Relaxed structures: Fd-3m LaNi2(100) on Pm-3n W(100)

1 cell of LaNi2(100) on 1 of W(100), with [01-1] along [010]; the film is strained by −2.1% and −2.1% in the plane and +3.1% along its normal. The learned potential PET-MAD placed the film on the substrate, for up to three pairs of terminations. DFT then relaxed up to 6 Å on each side of the interface, with the rest of the substrate held and the rest of the film rigid, and the same atoms of each slab alone.

The interface (7 La, 14 Ni and 20 W atoms), relaxed in r2SCAN+rVV10:
41
Lattice="5.037 0 0 0 5.037 0 0 0 38.4" pbc="T T F"
W 2.52 2.518 7.106
W 3.787 0.003 7.227
W 1.271 5.031 7.23
W 0 2.517 8.09
W 0.002 0 9.564
W 2.518 1.267 9.558
W 2.521 3.767 9.557
W 0.001 2.519 10.731
W 1.259 0 12.033
W 3.778 0 12.033
W 2.519 2.519 12.033
W 0 2.519 13.273
W 5.036 0 14.54
W 2.517 1.266 14.563
W 2.518 3.772 14.563
W 5.035 2.519 15.83
W 1.248 0 17.053
W 3.784 0.001 17.054
W 2.517 2.519 17.089
W 5.034 2.519 18.31
Ni 2.514 1.303 19.21
Ni 2.515 3.736 19.209
La 5.034 0 20.1
Ni 1.217 2.52 21.001
Ni 3.811 2.52 21.001
La 2.515 0.005 21.95
Ni 5.032 1.269 22.916
Ni 5.031 3.773 22.916
La 2.511 2.523 23.82
Ni 1.253 0.003 24.75
Ni 3.773 0.004 24.751
La 5.03 2.522 25.688
Ni 2.513 1.252 26.616
Ni 2.513 3.777 26.62
La 5.034 0.004 27.524
Ni 1.29 2.517 28.497
Ni 3.74 2.516 28.498
La 2.513 5.035 29.415
Ni 5.032 1.286 30.228
Ni 5.033 3.746 30.221
La 2.519 2.522 31.357

The strained slab of Fd-3m LaNi2(100) alone (7 La and 14 Ni atoms), relaxed in r2SCAN+rVV10:
21
Lattice="5.037 0 0 0 5.037 0 0 0 25.6" pbc="T T F"
La 5.025 0.001 6.814
Ni 2.508 1.288 6.879
Ni 2.509 3.753 6.88
Ni 1.178 2.521 8.465
Ni 3.838 2.521 8.465
La 2.508 0.003 9.267
Ni 5.026 1.251 10.257
Ni 5.026 3.791 10.256
La 2.507 2.522 11.176
Ni 1.248 0.002 12.111
Ni 3.767 0.004 12.113
La 5.025 2.521 13.05
Ni 2.507 1.251 13.978
Ni 2.508 3.777 13.981
La 5.029 0.003 14.885
Ni 1.285 2.517 15.859
Ni 3.734 2.516 15.86
La 2.507 5.035 16.777
Ni 5.027 1.286 17.59
Ni 5.028 3.745 17.583
La 2.514 2.522 18.719

The interface (7 La, 14 Ni and 20 W atoms), relaxed in r2SCAN+rVV10:
41
Lattice="5.037 0 0 0 5.037 0 0 0 38.4" pbc="T T F"
W 5.032 2.516 6.614
W 0.002 0 7.577
W 2.521 1.248 7.817
W 2.522 3.786 7.817
W 0 2.517 8.993
W 1.252 0 10.242
W 3.79 5.035 10.243
W 2.519 2.519 10.264
W 0.001 2.517 11.529
W 0 0 12.769
W 2.519 1.259 12.769
W 2.519 3.778 12.769
W 0 2.519 14.094
W 1.256 0 15.272
W 3.78 0 15.272
W 2.518 2.519 15.268
W 5.036 2.519 16.678
W 2.518 1.267 17.705
W 2.518 3.771 17.705
W 5.036 0 17.779
Ni 1.374 0 19.831
Ni 3.66 0 19.831
La 5.035 2.518 20.043
Ni 2.517 1.311 21.609
Ni 2.517 3.728 21.608
La 5.036 5.036 22.395
Ni 1.23 2.52 23.393
Ni 3.802 2.52 23.393
La 2.518 0.004 24.282
Ni 5.035 1.264 25.24
Ni 5.034 3.781 25.238
La 2.516 2.522 26.177
Ni 1.246 0.004 27.105
Ni 3.772 0.004 27.108
La 5.035 2.525 28.012
Ni 2.511 1.231 28.986
Ni 2.511 3.819 28.986
La 5.029 0.004 29.903
Ni 1.281 2.523 30.716
Ni 3.74 2.524 30.71
La 2.516 0.01 31.846

The interface (7 La, 14 Ni and 20 W atoms), relaxed in r2SCAN+rVV10:
41
Lattice="5.037 0 0 0 5.037 0 0 0 38.4" pbc="T T F"
W 5.032 2.516 7.029
W 0.002 0 7.992
W 2.521 1.248 8.232
W 2.522 3.786 8.233
W 0 2.517 9.408
W 1.252 0 10.658
W 2.519 2.519 10.68
W 3.79 5.035 10.658
W 0.001 2.517 11.945
W 0 0 13.184
W 2.519 1.259 13.184
W 2.519 3.778 13.184
W 0.001 2.519 14.498
W 1.257 0.001 15.691
W 3.781 0 15.693
W 2.519 2.519 15.695
W 0.001 2.52 17.051
W 0.001 0.002 18.189
W 2.52 1.261 18.169
W 2.519 3.78 18.168
La 0.001 2.52 20.022
Ni 1.278 0.007 20.432
Ni 3.761 0.008 20.429
La 2.52 2.536 21.597
Ni 0.006 1.232 22.534
Ni 0.006 3.831 22.531
La 2.528 0.016 23.377
Ni 1.268 2.534 24.364
Ni 3.783 2.534 24.364
La 0.009 0.015 25.279
Ni 2.529 1.276 26.217
Ni 2.527 3.793 26.216
La 0.012 2.532 27.16
Ni 1.29 0.014 28.071
Ni 3.759 0.013 28.074
La 2.531 2.534 29.055
Ni 0.011 1.206 29.847
Ni 0.013 3.855 29.847
La 2.54 0.016 31.449
Ni 1.26 2.529 31.442
Ni 3.797 2.528 31.444

The strained slab of Fd-3m LaNi2(100) alone (7 La and 14 Ni atoms), relaxed in r2SCAN+rVV10:
21
Lattice="5.037 0 0 0 5.037 0 0 0 25.6" pbc="T T F"
La 0.024 3.363 6.796
Ni 1.265 0.066 8.082
Ni 3.819 0.066 8.081
La 2.541 2.456 8.886
Ni 0.023 1.332 9.826
Ni 0.023 3.764 9.856
La 2.541 4.969 10.807
Ni 1.287 2.51 11.709
Ni 3.798 2.51 11.71
La 0.023 0.027 12.628
Ni 2.543 1.287 13.566
Ni 2.541 3.805 13.565
La 0.026 2.544 14.509
Ni 1.305 0.025 15.42
Ni 3.773 0.025 15.423
La 2.545 2.546 16.404
Ni 0.026 1.218 17.196
Ni 0.027 3.867 17.196
La 2.554 0.028 18.798
Ni 1.274 2.541 18.791
Ni 3.811 2.54 18.793
